Relaxed point defects in ZrTaO4 (P21/c)

Each is one defect in a periodic cell, named by the atoms that it adds and removes. Nearby atoms may have rearranged, and its site needn't be the most stable one. Unless it was free, the lattice is the bulk crystal's, which may come from another functional.

One O vacancy (O47Ta12Zr12, net moment 0.7 μB), relaxed in r2SCAN:
71
Lattice="0 -9.6897 0 -8.1556 0 5.2637 -9.1744 0 -5.3186" pbc="T T T"
Zr -9.141 -4.857 -5.066
O -9.125 -8.744 -3.553
O -6.21 -8.158 -3.572
O -9.02 -3.777 -3.314
Ta -7.469 -9.478 -2.695
Zr -10.163 -7.084 -2.699
Ta -13.315 -9.605 -2.613
Zr -10.22 -2.263 -2.486
Ta -7.855 -5.226 -2.399
O -11.762 -5.821 -2.066
O -11.708 -0.868 -2.097
O -5.86 -5.739 -2.014
O -5.781 -0.801 -2.012
O -14.496 -6.224 -1.81
O -14.487 -1.364 -1.833
O -8.446 -1.143 -1.771
O -13.256 -3.845 -0.963
O -13.192 -8.642 -0.911
O -7.553 -3.729 -0.901
O -1.665 -8.685 -0.794
O -7.303 -8.581 -0.834
O -15.975 -8.184 -0.78
O -4.467 -8.158 -0.823
O -10.147 -8.149 -0.822
O -1.686 -3.809 -0.847
O -16.031 -3.264 -0.774
O -4.499 -3.279 -0.776
O -10.363 -3.412 -0.712
Ta -8.542 -6.998 -0.298
Zr -11.252 -5.063 -0.176
Ta -14.4 -7.166 -0.085
Zr -5.992 -4.844 -0.13
Ta -8.795 -2.273 -0.136
Zr -17.259 -0.096 -0.071
Zr -11.315 -0.055 -0.15
Zr -5.756 -0.057 -0.074
Ta -14.378 -2.457 -0.044
Ta -2.96 -7.261 0.098
Ta -2.891 -2.398 0.076
O -12.739 -6.377 0.64
O -1.367 -6.286 0.609
O -12.709 -1.503 0.621
O -6.973 -1.479 0.723
O -1.252 -1.51 0.686
O -4.143 -5.837 0.821
O -15.538 -0.914 0.82
O -6.952 -6.337 0.858
O -15.537 -5.841 0.853
O -4.077 -0.978 0.889
O -9.733 -5.897 0.983
O -9.773 -0.994 1.045
O -2.949 -8.246 1.744
O -2.904 -3.437 1.745
O -14.298 -3.282 1.657
O -5.712 -8.754 1.844
O -11.479 -8.739 1.826
O -5.728 -3.917 1.841
O -8.661 -3.46 1.798
O -8.666 -8.283 1.893
O -11.421 -4.001 1.865
Zr -7.095 -7.291 2.65
Zr -12.687 -7.159 2.585
Ta -4.119 -4.772 2.596
Zr -12.703 -2.417 2.558
Zr -7.05 -2.413 2.566
Ta -9.924 -9.57 2.656
Ta -9.826 -4.789 2.699
O -8.26 -0.909 3.355
O -11.047 -6.252 3.499
O -8.223 -5.724 3.458
O -11.06 -1.375 3.528
